Relaxed crystal structures

CsHf2Br9 (P2/c), relaxed in r2SCAN+rVV10:
{"group": "P2/c", "cell": {"a": 9.938, "b": 6.66, "c": 12.974, "beta": 112.66}, "sites": [["Cs", "2e", 0, 0.091, 0.25], ["Hf", "4g", 0.3243, 0.2474, 0.6314], ["Br", "2f", 0.5, 0.4506, 0.25], ["Br", "4g", 0.1056, 0.4014, 0.6535], ["Br", "4g", 0.2038, 0.0826, 0.0535], ["Br", "4g", 0.2962, 0.4077, 0.4507], ["Br", "4g", 0.4111, 0.0906, 0.8439]]}

CsZr2Cl9 (P2/c), relaxed in r2SCAN+rVV10:
{"group": "P2/c", "cell": {"a": 9.464, "b": 6.292, "c": 12.472, "beta": 112.31}, "sites": [["Cs", "2e", 0, 0.093, 0.25], ["Zr", "4g", 0.3236, 0.2529, 0.6276], ["Cl", "2f", 0.5, 0.4491, 0.25], ["Cl", "4g", 0.1073, 0.4039, 0.653], ["Cl", "4g", 0.2046, 0.0782, 0.053], ["Cl", "4g", 0.2975, 0.4113, 0.4504], ["Cl", "4g", 0.4101, 0.0959, 0.8397]]}

CsZr2I9 (P2/c), relaxed in r2SCAN+rVV10:
{"group": "P2/c", "cell": {"a": 10.719, "b": 7.241, "c": 13.984, "beta": 112.93}, "sites": [["Cs", "2e", 0, 0.0846, 0.25], ["Zr", "4g", 0.3248, 0.2454, 0.6331], ["I", "2f", 0.5, 0.4459, 0.25], ["I", "4g", 0.1006, 0.404, 0.6524], ["I", "4g", 0.2, 0.0879, 0.0526], ["I", "4g", 0.2946, 0.4067, 0.4478], ["I", "4g", 0.4091, 0.0863, 0.8471]]}

HfCl4 (P2/c), relaxed in r2SCAN+rVV10:
{"group": "P2/c", "cell": {"a": 6.283, "b": 7.312, "c": 6.172, "beta": 108.92}, "sites": [["Hf", "2e", 0, 0.1646, 0.25], ["Cl", "4g", 0.2291, 0.1094, 0.9966], ["Cl", "4g", 0.7443, 0.3661, 0.0172]]}

HfCl4 (P2/c), relaxed in r2SCAN:
{"group": "P2/c", "cell": {"a": 6.484, "b": 7.581, "c": 6.24, "beta": 108.09}, "sites": [["Hf", "2e", 0, 0.1595, 0.25], ["Cl", "4g", 0.2202, 0.1051, 0.9944], ["Cl", "4g", 0.7518, 0.3551, 0.0271]]}

RbHf2Br9 (P2/c), relaxed in r2SCAN+rVV10:
{"group": "P2/c", "cell": {"a": 9.884, "b": 6.64, "c": 12.816, "beta": 112.66}, "sites": [["Rb", "2e", 0, 0.0885, 0.25], ["Hf", "4g", 0.3222, 0.2434, 0.6315], ["Br", "2f", 0.5, 0.4534, 0.25], ["Br", "4g", 0.1034, 0.3977, 0.6552], ["Br", "4g", 0.2001, 0.0883, 0.0548], ["Br", "4g", 0.2904, 0.4007, 0.4469], ["Br", "4g", 0.4124, 0.0874, 0.8464]]}

CsZr2Br9 (P2/c), relaxed in r2SCAN+rVV10:
{"group": "P2/c", "cell": {"a": 9.952, "b": 6.674, "c": 13.032, "beta": 112.56}, "sites": [["Cs", "2e", 0, 0.0904, 0.25], ["Zr", "4g", 0.3235, 0.2481, 0.6298], ["Br", "2f", 0.5, 0.4485, 0.25], ["Br", "4g", 0.1038, 0.4026, 0.6532], ["Br", "4g", 0.2025, 0.0842, 0.0527], ["Br", "4g", 0.2961, 0.4093, 0.449], ["Br", "4g", 0.4098, 0.09, 0.8438]]}

CsHf2I9 (P2/c), relaxed in r2SCAN+rVV10:
{"group": "P2/c", "cell": {"a": 10.714, "b": 7.228, "c": 13.932, "beta": 112.99}, "sites": [["Cs", "2e", 0, 0.0858, 0.25], ["Hf", "4g", 0.3257, 0.2447, 0.6343], ["I", "2f", 0.5, 0.4484, 0.25], ["I", "4g", 0.1025, 0.4016, 0.653], ["I", "4g", 0.2014, 0.0864, 0.0536], ["I", "4g", 0.2939, 0.4051, 0.4491], ["I", "4g", 0.4107, 0.0872, 0.8471]]}

CsHf2Cl9 (P2/c), relaxed in r2SCAN+rVV10:
{"group": "P2/c", "cell": {"a": 9.44, "b": 6.28, "c": 12.41, "beta": 112.41}, "sites": [["Cs", "2e", 0, 0.0954, 0.25], ["Hf", "4g", 0.3244, 0.2523, 0.6291], ["Cl", "2f", 0.5, 0.4509, 0.25], ["Cl", "4g", 0.1088, 0.403, 0.653], ["Cl", "4g", 0.2061, 0.0765, 0.0537], ["Cl", "4g", 0.298, 0.4101, 0.4521], ["Cl", "4g", 0.4112, 0.0967, 0.8399]]}
